Relaxed crystal structures

Mg4NiO5 (I4/m), relaxed in r2SCAN:
{"group": "I4/m", "cell": {"a": 6.631, "c": 4.2}, "sites": [["Ni", "2a", 0, 0, 0], ["Mg", "8h", 0.201, 0.3982, 0], ["O", "2b", 0, 0, 0.5], ["O", "8h", 0.1984, 0.3993, 0.5]]}

Be4NiO5 (R3m), relaxed in r2SCAN:
{"group": "R3m", "cell": {"a": 2.739, "c": 34.355}, "sites": [["Ni", "3a", 0, 0, 0.368], ["Be", "3a", 0, 0, 0.1013], ["Be", "3a", 0, 0, 0.8313], ["Be", "3a", 0, 0, 0.228], ["Be", "3a", 0, 0, 0.9578], ["O", "3a", 0, 0, 0.0046], ["O", "3a", 0, 0, 0.7515], ["O", "3a", 0, 0, 0.1484], ["O", "3a", 0, 0, 0.8784], ["O", "3a", 0, 0, 0.2751]]}

Be5NiO4 (P-4m2), relaxed in r2SCAN:
{"group": "P-4m2", "cell": {"a": 2.62, "c": 10.861}, "sites": [["Be", "1a", 0, 0, 0], ["Be", "2f", 0.5, 0.5, 0.1781], ["Be", "2e", 0, 0, 0.3623], ["Ni", "1c", 0.5, 0.5, 0.5], ["O", "2g", 0, 0.5, 0.0891], ["O", "2g", 0, 0.5, 0.7326]]}

Be4NiO5 (Pmn21), relaxed in r2SCAN:
{"group": "Pmn2_1", "cell": {"a": 2.733, "b": 12.342, "c": 4.405}, "sites": [["Ni", "2a", 0, 0.0572, 0.375], ["Be", "2a", 0, 0.8446, 0.4244], ["Be", "2a", 0, 0.7183, -0.0813], ["Be", "2a", 0, 0.3424, -0.0803], ["Be", "2a", 0, 0.4696, 0.418], ["O", "2a", 0, 0.0787, 0.8371], ["O", "2a", 0, 0.8382, 0.787], ["O", "2a", 0, 0.7215, 0.2942], ["O", "2a", 0, 0.3447, 0.2955], ["O", "2a", 0, 0.4678, 0.7957]]}

Be3NiO5 (Cmc21), relaxed in r2SCAN:
{"group": "Cmc2_1", "cell": {"a": 2.701, "b": 22.794, "c": 4.377}, "sites": [["Ni", "4a", 0, 0.7017, 0.25], ["Be", "4a", 0, 0.3653, 0.1698], ["Be", "4a", 0, 0.9664, 0.176], ["Be", "4a", 0, 0.5694, 0.1743], ["O", "4a", 0, 0.6345, 0.0228], ["O", "4a", 0, 0.2308, 0.0184], ["O", "4a", 0, 0.8314, 0.0063], ["O", "4a", 0, 0.4323, 0.0511], ["O", "4a", 0, 0.0342, 0.0523]]}

NiAl3O6 (R3), relaxed in r2SCAN:
{"group": "R3", "cell": {"a": 4.792, "c": 13.072}, "sites": [["Ni", "3a", 0, 0, 0.352], ["Al", "3a", 0, 0, 0.152], ["Al", "3a", 0, 0, 0.6539], ["Al", "3a", 0, 0, 0.8557], ["O", "9b", 0.3084, -0.0042, 0.2524], ["O", "9b", 0.694, -0.0096, 0.7548]]}

Be4NiO5 (Pmn21), relaxed in r2SCAN:
{"group": "Pmn2_1", "cell": {"a": 2.734, "b": 24.672, "c": 4.368}, "sites": [["Ni", "2a", 0, 0.9681, 0.365], ["Ni", "2a", 0, 0.0903, 0.3681], ["Be", "2a", 0, 0.8611, 0.421], ["Be", "2a", 0, 0.7974, 0.9136], ["Be", "2a", 0, 0.2329, 0.9153], ["Be", "2a", 0, 0.2965, 0.4131], ["Be", "2a", 0, 0.6727, 0.4139], ["Be", "2a", 0, 0.6096, 0.9136], ["Be", "2a", 0, 0.4215, 0.9137], ["Be", "2a", 0, 0.4844, 0.4137], ["O", "2a", 0, 0.9725, 0.8723], ["O", "2a", 0, 0.0989, 0.8368], ["O", "2a", 0, 0.8571, 0.7829], ["O", "2a", 0, 0.7994, 0.2903], ["O", "2a", 0, 0.2342, 0.2916], ["O", "2a", 0, 0.2959, 0.7919], ["O", "2a", 0, 0.6724, 0.7919], ["O", "2a", 0, 0.6096, 0.2919], ["O", "2a", 0, 0.4215, 0.292], ["O", "2a", 0, 0.4845, 0.792]]}

NiSi2O6 (P42/mnm), relaxed in r2SCAN:
{"group": "P4_2/mnm", "cell": {"a": 4.21, "c": 8.188}, "sites": [["Ni", "2a", 0, 0, 0], ["Si", "4e", 0, 0, 0.3322], ["O", "4f", 0.3134, 0.3134, 0], ["O", "8j", 0.3029, 0.3029, 0.3258]]}

Be4NiO5 (Pmn21), relaxed in r2SCAN:
{"group": "Pmn2_1", "cell": {"a": 2.733, "b": 49.313, "c": 4.35}, "sites": [["Ni", "2a", 0, 0.9844, 0.368], ["Ni", "2a", 0, 0.0455, 0.3675], ["Ni", "2a", 0, 0.923, 0.365], ["Ni", "2a", 0, 0.1065, 0.3677], ["Be", "2a", 0, 0.8692, 0.4221], ["Be", "2a", 0, 0.8372, 0.9135], ["Be", "2a", 0, 0.1779, 0.9156], ["Be", "2a", 0, 0.2098, 0.4134], ["Be", "2a", 0, 0.7748, 0.4142], ["Be", "2a", 0, 0.7432, 0.9139], ["Be", "2a", 0, 0.2724, 0.914], ["Be", "2a", 0, 0.3039, 0.414], ["Be", "2a", 0, 0.6805, 0.414], ["Be", "2a", 0, 0.6491, 0.914], ["Be", "2a", 0, 0.3666, 0.914], ["Be", "2a", 0, 0.398, 0.414], ["Be", "2a", 0, 0.5863, 0.414], ["Be", "2a", 0, 0.5549, 0.914], ["Be", "2a", 0, 0.4608, 0.914], ["Be", "2a", 0, 0.4922, 0.414], ["O", "2a", 0, 0.9852, 0.8681], ["O", "2a", 0, 0.0465, 0.869], ["O", "2a", 0, 0.9245, 0.8694], ["O", "2a", 0, 0.1103, 0.8392], ["O", "2a", 0, 0.867, 0.7835], ["O", "2a", 0, 0.8384, 0.2909], ["O", "2a", 0, 0.1786, 0.2923], ["O", "2a", 0, 0.2094, 0.7926], ["O", "2a", 0, 0.7746, 0.7926], ["O", "2a", 0, 0.7432, 0.2926], ["O", "2a", 0, 0.2723, 0.2927], ["O", "2a", 0, 0.3039, 0.7927], ["O", "2a", 0, 0.6806, 0.7927], ["O", "2a", 0, 0.649, 0.2927], ["O", "2a", 0, 0.3665, 0.2927], ["O", "2a", 0, 0.3981, 0.7927], ["O", "2a", 0, 0.5865, 0.7927], ["O", "2a", 0, 0.5548, 0.2927], ["O", "2a", 0, 0.4606, 0.2927], ["O", "2a", 0, 0.4923, 0.7927]]}
